Relaxed crystal structures

Ni3Si4O12 (P-1), relaxed in r2SCAN+U:
{"group": "P-1", "cell": {"a": 5.21, "b": 5.213, "c": 9.488, "alpha": 85.53, "beta": 97.85, "gamma": 119.28}, "sites": [["Ni", "1a", 0, 0, 0], ["Ni", "2i", 0.3391, 0.6608, 0], ["Si", "2i", 0.7471, 0.0118, 0.2893], ["Si", "2i", 0.0878, 0.6714, 0.2896], ["O", "2i", 0.0521, 0.6676, 0.1144], ["O", "2i", 0.3715, 0.3465, 0.0955], ["O", "2i", 0.6977, 0.0223, 0.1142], ["O", "2i", 0.9548, 0.8661, 0.3387], ["O", "2i", 0.4327, 0.816, 0.35], ["O", "2i", 0.9074, 0.3407, 0.3499]]}

Ni2Si4O11 (P1), relaxed in r2SCAN+U:
{"group": "P1", "cell": {"a": 5.226, "b": 5.228, "c": 9.541, "alpha": 80.45, "beta": 87.37, "gamma": 60.74}, "sites": [["Ni", "1a", 0, 0, 0], ["Ni", "1a", 0.3497, 0.3558, 0.0045], ["Si", "1a", 0.0243, 0.7349, 0.7141], ["Si", "1a", 0.3225, 0.5924, 0.2979], ["Si", "1a", 0.6583, 0.9442, 0.2966], ["Si", "1a", 0.6792, 0.4012, 0.7159], ["O", "1a", 0.0549, 0.6848, 0.8891], ["O", "1a", 0.2828, 0.1071, 0.9206], ["O", "1a", 0.2919, 0.6323, 0.1252], ["O", "1a", 0.3463, 0.5721, 0.6501], ["O", "1a", 0.4613, 0.2439, 0.3639], ["O", "1a", 0.5297, 0.719, 0.3398], ["O", "1a", 0.6536, 0.0358, 0.1238], ["O", "1a", 0.6762, 0.345, 0.8882], ["O", "1a", 0.8313, 0.6023, 0.6628], ["O", "1a", 0.865, 0.0878, 0.6585], ["O", "1a", 0.9963, 0.7848, 0.3543]]}

Ga2Si4O11 (P1), no spin, relaxed in r2SCAN+U:
{"group": "P1", "cell": {"a": 5.227, "b": 5.225, "c": 9.633, "alpha": 81.45, "beta": 86.85, "gamma": 61.89}, "sites": [["Ga", "1a", 0, 0, 0], ["Ga", "1a", 0.3664, 0.3671, 0], ["Si", "1a", 0.0328, 0.7544, 0.7117], ["Si", "1a", 0.3177, 0.6139, 0.2981], ["Si", "1a", 0.6759, 0.9728, 0.2976], ["Si", "1a", 0.6878, 0.4089, 0.7127], ["O", "1a", 0.0633, 0.7168, 0.8827], ["O", "1a", 0.2766, 0.0995, 0.9634], ["O", "1a", 0.2494, 0.6292, 0.1326], ["O", "1a", 0.3576, 0.5823, 0.6512], ["O", "1a", 0.483, 0.2717, 0.3666], ["O", "1a", 0.5134, 0.7722, 0.3161], ["O", "1a", 0.7036, 0.0829, 0.1323], ["O", "1a", 0.6798, 0.335, 0.8834], ["O", "1a", 0.8393, 0.6136, 0.668], ["O", "1a", 0.8762, 0.1007, 0.6521], ["O", "1a", 1.0005, 0.7899, 0.3665]]}

NiTc2O8 (P-3), relaxed in r2SCAN+U:
{"group": "P-3", "cell": {"a": 5.381, "c": 6.866}, "sites": [["Ni", "1a", 0, 0, 0], ["Tc", "2d", "1/3", "2/3", 0.2543], ["O", "2d", "1/3", "2/3", 0.4994], ["O", "6g", 0.0728, 0.3355, 0.1708]]}

NiTc2O8 (P-3), relaxed in r2SCANh:
{"group": "P-3", "cell": {"a": 5.394, "c": 6.809}, "sites": [["Ni", "1a", 0, 0, 0], ["Tc", "2d", "1/3", "2/3", 0.2548], ["O", "2d", "1/3", "2/3", 0.5006], ["O", "6g", 0.0807, 0.3356, 0.1708]]}

NiMo2O7 (P21212), relaxed in r2SCAN+U:
{"group": "P2_12_12", "cell": {"a": 8.466, "b": 8.994, "c": 3.941}, "sites": [["Ni", "2a", 0, 0, 0.1345], ["Mo", "4c", 0.1633, 0.6387, 0.1568], ["O", "2b", 0, 0.5, 0.235], ["O", "4c", 0.1285, 0.8289, 0.2274], ["O", "4c", 0.1364, 0.0896, 0.7771], ["O", "4c", 0.1559, 0.6279, 0.7177]]}

ZnMo2O7 (P-421m), no spin, relaxed in r2SCAN+U:
{"group": "P-42_1m", "cell": {"a": 8.801, "c": 4.028}, "sites": [["Zn", "2a", 0, 0, 0], ["Mo", "4e", 0.1488, 0.3512, 0.8367], ["O", "2c", 0.5, 0, 0.2512], ["O", "4e", 0.1399, 0.3601, 0.2639], ["O", "8f", 0.1057, 0.1585, 0.7606]]}

NiRe2O8 (P-3m1), relaxed in r2SCAN+U:
{"group": "P-3m1", "cell": {"a": 5.677, "c": 6.292}, "sites": [["Ni", "1a", 0, 0, 0], ["Re", "2d", "1/3", "2/3", 0.2774], ["O", "2d", "1/3", "2/3", 0.5493], ["O", "6i", 0.1674, 0.8326, 0.186]]}

NiV2O6 (C2/m), relaxed in r2SCAN+U:
{"group": "C2/m", "cell": {"a": 10.094, "b": 3.127, "c": 7.658, "beta": 111.66}, "sites": [["Ni", "2a", 0, 0, 0], ["V", "4i", 0.2965, 0.5, 0.3016], ["O", "4i", 0.1268, 0.5, 0.1462], ["O", "4i", 0.4005, 0.5, 0.1824], ["O", "4i", 0.3284, 0, 0.4253]]}

NiV2O6 (C2/m), relaxed in r2SCAN:
{"group": "C2/m", "cell": {"a": 10.052, "b": 3.111, "c": 7.688, "beta": 111.44}, "sites": [["Ni", "2a", 0, 0, 0], ["V", "4i", 0.2952, 0.5, 0.2971], ["O", "4i", 0.1234, 0.5, 0.1469], ["O", "4i", 0.3966, 0.5, 0.1737], ["O", "4i", 0.3285, 0, 0.4213]]}

NiV2O6 (C2/m), relaxed in r2SCAN+U:
{"group": "C2/m", "cell": {"a": 9.673, "b": 3.126, "c": 7.707, "beta": 93.05}, "sites": [["Ni", "2a", 0, 0, 0], ["V", "4i", 0.7946, 0.5, 0.2824], ["O", "4i", 0.8955, 0.5, 0.1108], ["O", "4i", 0.6345, 0.5, 0.205], ["O", "4i", 0.8296, 0, 0.3905]]}

NiTc2O8 (P-3c1), relaxed in r2SCAN+U:
{"group": "P-3c1", "cell": {"a": 5.393, "c": 13.758}, "sites": [["Ni", "2b", 0, 0, 0], ["Tc", "4d", "1/3", "2/3", 0.1269], ["O", "4d", "1/3", "2/3", 0.2492], ["O", "12g", 0.0751, 0.3355, 0.0852]]}

NiTc2O8 (P213), relaxed in r2SCAN+U:
{"group": "P2_13", "cell": {"a": 8.897}, "sites": [["Ni", "4a", -0.0057, -0.0057, -0.0057], ["Tc", "4a", 0.3232, 0.3232, 0.3232], ["Tc", "4a", 0.6242, 0.6242, 0.6242], ["O", "12b", 0.2091, 0.4096, 0.4533], ["O", "12b", 0.8101, 0.5849, 0.5861], ["O", "4a", 0.515, 0.515, 0.515], ["O", "4a", 0.214, 0.214, 0.214]]}
